Relaxed structures: HfZr3S6

In HfZr3S6, one S atom in 18 (site 2 of 2) was replaced by C, Se or Te. All runs used one cell of 30 atoms, in which the atoms and the lattice relaxed.

HfZr3S6 (C2/m), relaxed in HSE06:
{"group": "C2/m", "cell": {"a": 6.221, "b": 10.753, "c": 6.328, "beta": 108.93}, "sites": [["Hf", "2a", 0, 0, 0], ["S", "4i", 0.2483, 0, 0.7485], ["S", "8j", 0.2471, 0.1678, 0.2359], ["Zr", "2d", 0, 0.5, 0.5], ["Zr", "4h", 0, 0.1769, 0.5]]}

C substituting for S (site 2 of 2) in HfZr3S6 (C2/m), 1 in 18, relaxed in r2SCAN:
30
Lattice="-1.0259 -5.3578 -5.8908 -1.0424 5.4593 -5.9786 8.3797 0.0366 -5.9509" pbc="T T T"
S 4.26 0.117 -16.334
S 3.142 -1.683 -13.291
S 6.285 0.13 -13.316
S 3.206 1.918 -13.32
S 6.395 3.779 -13.347
S 6.346 -3.445 -13.207
Hf 4.19 0.096 -11.88
S 5.283 1.888 -10.484
S 5.209 -1.716 -10.4
S 2.115 0.049 -10.392
C -1.156 1.688 -10.105
Zr -0.077 3.422 -9.157
Zr -0.073 0.145 -8.965
Zr 3.159 1.992 -8.973
Zr 0.047 -3.513 -8.897
Zr 6.435 -3.456 -8.945
Zr 3.066 -1.886 -8.852
Zr 6.374 0.095 -8.91
Zr 6.303 3.578 -8.911
S 4.177 0.08 -7.471
S 1.002 -1.713 -7.358
S 1.066 1.883 -7.418
Hf 2.117 0.052 -5.887
Hf -0.891 -5.134 -5.715
S 3.158 -1.799 -4.587
S 3.157 1.856 -4.586
S -0.001 3.635 -4.567
S -0.012 0.001 -4.525
Zr 4.146 0.046 -2.998
S 2.052 -0.05 -1.533

C substituting for S (site 2 of 2) in HfZr3S6 (C2/m), 1 in 18, relaxed in PBEsol:
30
Lattice="-1.0033 -5.2798 -5.8351 -1.012 5.3728 -5.917 8.2431 0.039 -5.9057" pbc="T T T"
S 3.094 -1.699 -13.151
S 6.227 0.113 -13.161
S 3.149 1.914 -13.168
S 6.299 3.725 -13.223
S 6.227 -3.4 -13.103
Hf 4.133 0.088 -11.756
Hf -1.874 0.315 -11.562
S 5.147 -1.742 -10.354
S 5.217 1.898 -10.431
S 2.051 0.043 -10.341
C -1.117 1.669 -10.001
Zr -0.046 3.374 -9.066
Zr -0.026 0.118 -8.85
Zr 6.201 0.083 -8.862
Zr 3.124 1.9 -8.892
Zr 3.108 -5.242 -8.795
Zr 0.048 -3.446 -8.81
Zr 6.312 -3.427 -8.838
Zr 3.055 -1.785 -8.773
Zr 6.197 3.558 -8.847
S 1.024 5.318 -7.428
S 0.988 -1.731 -7.253
S 4.17 0.085 -7.341
S 1.05 1.89 -7.319
Hf 2.083 0.05 -5.897
S 3.132 -1.78 -4.56
S -0.023 0.009 -4.497
S 6.193 0.03 -4.466
S 3.121 1.841 -4.542
S 0.019 3.562 -4.544

C substituting for S (site 2 of 2) in HfZr3S6 (C2/m), 1 in 18, relaxed in HSE06:
30
Lattice="-1.0205 -5.3112 -5.8756 -1.0452 5.4464 -5.9932 8.3418 0.0465 -5.9458" pbc="T T T"
S 4.261 0.148 -16.284
S 3.184 1.921 -13.351
S 3.122 -1.623 -13.307
S 6.251 0.169 -13.33
S 6.371 3.78 -13.302
S 6.345 -3.343 -13.144
Hf 4.182 0.124 -11.843
S 5.25 1.893 -10.466
S 5.184 -1.671 -10.365
S 2.09 0.062 -10.4
C -1.143 1.729 -10.096
Zr -0.087 0.204 -8.989
Zr 3.099 2.019 -8.989
Zr 6.436 -3.376 -8.923
Zr 6.422 0.142 -8.87
Zr 6.288 3.507 -8.893
Zr 3.027 -1.882 -8.848
S 4.119 0.104 -7.503
S 1.024 5.375 -7.496
S 0.99 -1.671 -7.394
S 1.048 1.895 -7.426
Hf -0.909 -5.091 -5.774
Hf 2.094 0.059 -5.794
S 3.146 -1.823 -4.613
S -0.06 0.002 -4.565
S 3.151 1.882 -4.611
S -0.011 3.621 -4.544
Zr 0.978 -1.933 -3.171
Zr 4.06 0.043 -3.051
Zr 1.079 1.745 -3.026

Se substituting for S (site 2 of 2) in HfZr3S6 (C2/m), 1 in 18, relaxed in r2SCAN:
30
Lattice="-1.0814 -5.4695 -6.0184 -1.0656 5.4295 -5.9856 8.3326 -0.0064 -5.9565" pbc="T T T"
S 4.159 -0.047 -16.406
S 6.185 -0.049 -13.48
S 6.179 -3.649 -13.365
S 3.051 -1.822 -13.43
S -0.027 -0.034 -13.405
S 3.038 1.742 -13.417
S 6.192 3.535 -13.342
Hf 4.125 -0.033 -11.968
S -1.074 -1.838 -10.532
S 5.194 -1.81 -10.52
S 2.064 -0.02 -10.459
S 5.195 1.76 -10.516
Zr 3.067 -1.986 -9.012
Zr -0.029 -0.044 -8.974
Zr 3.078 1.944 -8.987
Zr 6.218 -3.516 -8.946
Zr 6.342 -0.023 -8.92
Zr 6.251 3.459 -8.938
S 4.082 -0.028 -7.541
S 0.997 -1.841 -7.446
S 0.991 1.784 -7.446
Hf 8.291 -0.051 -6.121
Hf 2.087 -0.001 -5.857
Se 0.029 -3.591 -4.641
S 3.13 -1.848 -4.598
S -0.045 0.003 -4.561
S 3.123 1.852 -4.599
Zr 1.054 -1.734 -2.967
Zr 4.038 0 -3.022
Zr 1.033 1.758 -2.983

Se substituting for S (site 2 of 2) in HfZr3S6 (C2/m), 1 in 18, relaxed in PBEsol:
30
Lattice="-1.0559 -5.3764 -5.9642 -1.0422 5.337 -5.9312 8.2015 -0.0079 -5.9132" pbc="T T T"
S 4.071 -0.048 -16.305
S 3.005 -1.818 -13.291
S 0.009 -0.031 -13.272
S 6.124 -0.05 -13.339
S 2.995 1.739 -13.28
S 6.087 -3.577 -13.241
S 6.096 3.458 -13.22
Hf 4.07 -0.033 -11.866
S 5.13 -1.808 -10.456
S 5.131 1.756 -10.453
S 2.014 -0.017 -10.4
Zr 6.126 -3.488 -8.883
Zr 3.026 -1.924 -8.93
Zr -0.017 -0.042 -8.895
Zr 6.22 -0.024 -8.855
Zr 3.039 1.879 -8.904
Zr 6.155 3.427 -8.869
S 4.061 -0.032 -7.44
S 0.977 -1.838 -7.348
S 0.97 1.782 -7.349
Hf 8.17 -0.058 -6.028
Hf 2.044 -0.004 -5.858
Se 0.048 -3.499 -4.637
S 3.09 -1.83 -4.571
S 3.082 1.832 -4.574
S -0.059 0.004 -4.531
S 0.024 3.542 -4.505
Zr 4.003 0.001 -2.994
Zr 1.02 1.746 -2.957
Zr 1.042 -1.719 -2.94

Se substituting for S (site 2 of 2) in HfZr3S6 (C2/m), 1 in 18, relaxed in HSE06:
30
Lattice="-1.0748 -5.4416 -6.0167 -1.0615 5.3998 -5.9817 8.2815 -0.0094 -5.952" pbc="T T T"
S 4.131 -0.052 -16.389
S 6.154 -0.053 -13.471
S 3.017 -1.821 -13.418
S -0.015 -0.038 -13.386
S 3.005 1.734 -13.406
S 6.14 -3.621 -13.35
S 6.15 3.5 -13.329
Hf 4.096 -0.035 -11.977
S -1.067 -1.84 -10.52
S 5.173 -1.801 -10.513
S 5.173 1.747 -10.509
S 2.047 -0.022 -10.442
Zr 3.061 -1.988 -9.012
Zr -0.053 -0.042 -8.977
Zr 3.073 1.939 -8.987
Zr 6.174 -3.502 -8.937
Zr 6.319 -0.024 -8.902
Zr 6.201 3.437 -8.922
S 0.985 -1.83 -7.461
S 4.055 -0.032 -7.543
S 0.98 1.771 -7.457
Hf 8.241 -0.054 -6.131
Hf 2.075 -0.001 -5.831
Se 0.033 -3.562 -4.641
S 3.112 -1.85 -4.599
S -0.061 0.002 -4.571
S 3.105 1.851 -4.599
Zr 1.045 -1.702 -2.966
Zr 4.003 -0.002 -3.024
Zr 1.025 1.718 -2.98

Te substituting for S (site 2 of 2) in HfZr3S6 (C2/m), 1 in 18, relaxed in r2SCAN:
30
Lattice="-1.1136 -5.5322 -6.0872 -1.0682 5.4269 -6.0015 8.3343 -0.0134 -5.9755" pbc="T T T"
S 4.123 -0.122 -16.496
S 6.124 -3.75 -13.481
S 3.016 -1.901 -13.502
S -0.064 -0.096 -13.487
S 6.148 -0.131 -13.545
S 2.99 1.69 -13.473
S 6.159 3.462 -13.416
Hf 4.087 -0.089 -12.084
S -1.113 -1.905 -10.607
S 5.173 -1.839 -10.563
S 5.178 1.711 -10.56
S 2.07 -0.05 -10.474
Zr 3.065 -2.046 -9.074
Zr 6.172 -3.599 -8.99
Zr -0.123 -0.102 -9.026
Zr 6.34 -0.056 -8.96
Zr 3.099 1.937 -9.012
Zr 6.24 3.446 -8.965
S 4.07 -0.071 -7.584
S 0.993 -1.859 -7.529
S 0.98 1.727 -7.505
Hf 8.253 -0.123 -6.191
Hf 2.103 0.011 -5.872
Te 0.052 -3.528 -4.85
S 3.144 -1.832 -4.593
S -0.032 0.011 -4.573
S 3.13 1.853 -4.596
Zr 4.056 0 -3.008
Zr 1.026 1.754 -2.991
Zr 1.064 -1.715 -2.941

Te substituting for S (site 2 of 2) in HfZr3S6 (C2/m), 1 in 18, relaxed in PBEsol:
30
Lattice="-1.0857 -5.4318 -6.0323 -1.0452 5.3334 -5.9513 8.2003 -0.0141 -5.9344" pbc="T T T"
S 4.032 -0.117 -16.402
S 6.034 -3.677 -13.362
S 2.975 -1.88 -13.368
S -0.03 -0.081 -13.353
S 6.083 -0.124 -13.425
S 2.952 1.687 -13.346
S 6.061 3.389 -13.305
Hf 4.043 -0.081 -11.946
S 5.11 -1.842 -10.512
S 5.112 1.718 -10.502
S 2.013 -0.039 -10.43
Zr 3.012 -1.975 -8.998
Zr 6.072 -3.554 -8.936
Zr -0.056 -0.097 -8.945
Zr 6.205 -0.058 -8.905
Zr 3.044 1.876 -8.931
Zr 6.14 3.407 -8.904
S 4.042 -0.073 -7.493
S 0.974 -1.863 -7.413
S 0.955 1.738 -7.398
Hf 8.122 -0.137 -6.094
Hf 2.055 0.003 -5.878
Te 0.073 -3.443 -4.834
S 3.102 -1.816 -4.571
S 3.087 1.831 -4.579
S -0.048 0.012 -4.542
S 0.022 3.547 -4.508
Zr 4.012 0 -2.985
Zr 1.018 1.748 -2.968
Zr 1.06 -1.693 -2.917

Te substituting for S (site 2 of 2) in HfZr3S6 (C2/m), 1 in 18, relaxed in HSE06:
30
Lattice="-1.1011 -5.5155 -6.0869 -1.0632 5.3995 -5.9898 8.2979 -0.0251 -5.9749" pbc="T T T"
S 4.096 -0.136 -16.502
S 6.108 -3.721 -13.469
S 2.973 -1.938 -13.48
S -0.035 -0.115 -13.457
S 6.151 -0.147 -13.503
S 2.957 1.687 -13.452
S 6.144 3.404 -13.405
Hf 4.055 -0.119 -12.204
S 5.172 -1.816 -10.535
S 5.175 1.67 -10.532
S 2.101 -0.059 -10.433
Zr 3.115 -2.056 -9.066
Zr -0.24 -0.119 -9.073
Zr 6.134 -3.656 -8.973
Zr 3.158 1.926 -9.008
Zr 6.35 -0.066 -8.914
Zr 6.191 3.484 -8.924
S 0.995 -1.833 -7.58
S 4.071 -0.083 -7.551
S 0.991 1.675 -7.56
Hf 8.23 -0.13 -6.213
Hf 2.096 0.009 -5.852
Te 0.034 -3.481 -4.862
S 3.127 -1.836 -4.58
S -0.036 0.011 -4.564
S 3.111 1.849 -4.577
S -0.024 3.564 -4.524
Zr 4.049 -0.005 -3.001
Zr 1.016 1.711 -2.964
Zr 1.052 -1.688 -2.927
